Relaxed structures from a DFT study of an O vacancy in a stack of amorphous Al2O3 between Mo(110) electrodes with 6.2 more O per nm²

They can include metastable forms and reference structures, such as a clean host or a free molecule. Learned potentials proposed many of the starting structures, and made any amorphous part.

A periodic cell (Al66Mo80O112), relaxed in r2SCAN:
258
Lattice="10.3305 0 0 -0.961 10.8722 0 -0.2995 -0.2662 28.168" pbc="T T T"
Mo 1.671 2.435 0.026
Mo 9.417 3.074 0.05
Mo 1.017 7.808 0.003
Mo 3.465 9.935 0.029
Mo 6.963 1.167 0.073
Mo 4.296 1.681 0.102
Mo 1.175 5.291 0.12
Mo 8.839 5.827 0.056
Mo 0.851 10.622 0.088
Mo 3.614 7.251 0.201
Mo -0.405 9.577 2.121
Mo 7.317 10.176 2.129
Mo 2.995 0.715 2.214
Mo 8.006 2.034 2.211
Mo 5.383 2.747 2.205
Mo 2.731 3.438 2.173
Mo 0.057 4.091 2.25
Mo 7.748 4.809 2.193
Mo 5.125 5.426 2.19
Mo 2.486 6.144 2.233
Mo -0.164 6.886 2.235
Mo 7.5 7.528 2.173
Mo 4.891 8.182 2.195
Mo 4.679 10.837 2.224
Mo 0.338 1.407 2.257
Mo 2.2 8.889 2.273
Mo 9.449 0.378 4.414
Mo 1.536 2.416 4.44
Mo 6.583 3.75 4.45
Mo 3.948 4.44 4.424
Mo 6.334 6.494 4.408
Mo 3.694 7.17 4.447
Mo 1.04 7.868 4.413
Mo 8.716 8.555 4.433
Mo 6.846 1.049 4.451
Mo 4.196 1.715 4.455
Mo 9.208 3.114 4.455
Mo 1.278 5.161 4.463
Mo 8.959 5.815 4.455
Mo 6.092 9.223 4.452
Mo 3.472 9.883 4.461
Mo 0.801 10.563 4.452
Mo 2.73 3.407 6.643
Mo 5.099 5.421 6.624
Mo 7.518 7.552 6.615
Mo -0.412 9.578 6.615
Mo 3.002 0.681 6.706
Mo 0.327 1.412 6.658
Mo 8.025 2.033 6.709
Mo 5.416 2.69 6.678
Mo 0.065 4.112 6.701
Mo 7.743 4.797 6.675
Mo 2.473 6.126 6.651
Mo -0.199 6.857 6.716
Mo 4.899 8.132 6.699
Mo 2.253 8.834 6.71
Mo 7.274 10.241 6.736
Mo 5.662 -0.061 6.789
Mo 3.962 4.259 8.85
Mo 8.845 5.965 8.761
Mo 6.166 6.216 8.782
Mo 0.999 7.976 8.802
Mo 9.711 0.493 8.866
Mo 4.24 1.628 8.863
Mo 1.603 2.367 8.896
Mo 9.244 3.314 8.904
Mo 6.671 3.585 8.928
Mo 1.367 5.125 8.855
Mo 6.063 8.806 8.945
Mo 8.767 8.769 8.899
Mo 0.929 10.538 8.874
Mo 3.57 9.703 8.97
Mo 3.59 7.099 9.062
Mo 6.891 1.105 9.159
O 7.511 7.404 10.044
O -0.284 4.996 10.127
O 7.172 10.31 10.133
O 2.651 1.125 10.217
O 1.741 6.673 10.238
O 5.037 0.35 10.277
O -0.023 2.164 10.286
O 2.338 3.852 10.256
O 4.612 5.697 10.25
O 4.559 8.487 10.537
O 6.536 4.193 10.964
Al 0.243 6.529 11.377
O 7.303 1.456 11.474
Al 3.718 0.365 11.607
Al 2.747 3.237 11.83
Al 5.291 5.144 11.836
Al 7.598 7.241 11.817
Al 8.178 -0.037 11.883
Al -0.073 2.163 12.061
Al 7.313 3.075 12.069
O 8.928 6.194 12.145
O 0.446 8.199 12.111
O 4.01 2.052 12.181
O 9.887 0.439 12.258
O 5.925 6.779 12.308
O 8.019 8.904 12.318
Al 4.615 8.139 12.402
O 1.301 10.464 12.384
O 9.005 3.349 12.545
Al -0.389 9.788 12.491
O 3.678 4.595 12.636
O 3.691 9.908 12.633
O 0.891 5.489 12.7
O 3.072 7.305 12.735
Al 2.011 8.822 12.836
O 1.414 2.729 12.896
O 6.075 3.798 13.319
Al 9.565 4.897 13.364
Al 2.485 5.767 13.397
O 6.571 10.524 13.578
Al 4.689 2.641 13.697
Al 7.758 9.299 14.07
Al 4.775 10.432 14.092
O 5.065 8.567 14.164
O 5.614 1.335 14.323
O -0.828 9.605 14.293
O 8.145 5.345 14.415
O 1.724 8.633 14.555
Al 1.728 3.201 14.763
O 0.066 4.073 14.812
O 3.371 2.462 14.883
Al 6.768 4.314 14.924
O 2.25 5.069 15.022
O 7.409 7.931 15.07
O 7.981 3.032 15.441
O -0.196 6.938 15.437
Al 0.153 8.714 15.499
Al 8.398 6.574 15.606
O 3.688 10.461 15.588
O 5.888 5.834 15.657
Al 5.614 7.694 15.662
Al 2.824 9.008 15.887
Al 4.669 1.447 15.982
O 5.55 3.366 16.09
Al 0.793 5.561 16.104
O 0.947 2.299 16.221
Al 9.594 3.153 16.257
O 3.889 7.691 16.351
O 1.364 9.288 16.828
Al 7.098 2.612 16.925
O 6.322 9.096 17.026
O 9.212 9.114 17.015
O 6.15 1.111 17.105
O -0.453 4.697 17.161
Al 5.559 4.934 17.23
O 8.089 6.637 17.331
O 1.701 6.382 17.438
O 3.457 1.362 17.483
O 8.754 2.108 17.604
Al 1.719 1.699 17.674
Al 7.779 8.337 17.693
O 7.104 4.213 17.811
Al 3.551 6.678 17.774
O 3.845 4.795 17.908
Al 5.673 10.481 17.921
O 5.41 6.613 18.116
Al 0.206 9.563 18.057
Al 8.654 5.215 18.498
O 1.109 0.331 18.64
O 4.154 9.901 18.59
Al 4.137 0.479 18.864
O 1.654 2.97 18.941
Al 1.104 6.794 19.07
Al 2.954 4.145 19.249
O 7.544 0.303 19.314
Al 8.459 1.925 19.339
O 2.943 7.56 19.275
O 0.296 8.504 19.438
O -0.543 6.316 19.503
O 7.564 8.172 19.493
Al 6.251 6.832 19.635
O 9.224 3.76 19.715
O 7.433 5.619 19.924
O 2.124 10.329 19.891
O 5.079 1.318 20.015
O 2.03 5.46 20.037
Al 0.417 3.061 20.207
Al 3.348 9.084 20.158
O 7.13 2.698 20.306
O 9.949 1.435 20.388
Al 9.16 7.821 20.378
Al 1.469 -0.088 20.492
O 3.781 3.494 20.659
Al 6.465 0.37 20.818
O 4.912 6.594 20.764
Al 7.71 4.259 20.958
Al 3.139 6.535 20.974
Al 5.424 2.765 21.076
O 4.738 9.611 21.147
O -0.846 9.834 21.307
O 2.593 8.088 21.679
O 2.023 0.845 21.835
O 1.06 3.531 21.817
Al 9.441 0.48 21.879
O 6.093 4.332 21.903
O 6.897 10.516 21.938
Al 2.855 3.788 22.205
O 9.067 7.517 22.178
O 6.006 1.486 22.251
O 8.837 4.684 22.306
O 3.409 5.472 22.418
Al 5.293 5.862 22.443
Al 5.85 9.138 22.444
O 8.819 2.089 22.538
O 6.252 7.436 22.687
Al -0.409 3.426 22.851
Al -0.983 9.148 23.113
Al 3.036 0.897 23.223
O 3.66 2.615 23.237
Al 8.907 6.127 23.291
Al 2.221 8.546 23.342
Al 7.277 1.915 23.352
O -0.153 0.127 23.504
O 2.864 10.177 23.646
O 0.517 8.578 23.865
O 5.342 9.18 24.152
O 0.021 5.793 24.287
O 5.122 5.788 24.32
O 7.945 8.968 24.324
O 0.129 3.024 24.437
O 7.59 6.118 24.446
O 7.013 3.236 24.482
O 2.513 7.302 24.592
Al 6.622 7.694 24.555
O 7.327 0.779 24.704
Al 0.482 1.26 24.753
O 2.203 1.304 24.753
O 2.565 4.313 24.91
Al 4.187 10.323 24.909
Al 3.477 5.864 25.048
Al 6.449 4.797 25.118
O 4.804 1.201 25.19
Al 3.518 2.654 25.178
Al 0.691 7.276 25.205
Al 7.57 10.479 25.256
Al 0.815 4.463 25.373
Al 6.272 2.072 25.75
O 9.929 0.428 26.012
O 5.105 3.612 26.004
O 1.188 5.987 26.442
O 6.607 7.746 26.436
O -0.341 8.12 26.473
O 4.172 9.539 26.481
O 4.088 5.961 26.745
O 7.095 4.998 26.817
O 0.372 3.491 26.89
O 6.813 10.385 26.922
O 2.963 2.61 26.958
Mo 8.404 7.961 27.9
Mo 5.919 6.374 27.963
Mo 5.7 8.926 27.974
Mo 9.347 0.34 28.075
Mo 6.321 3.433 28.08
Mo 3.855 4.284 28.063
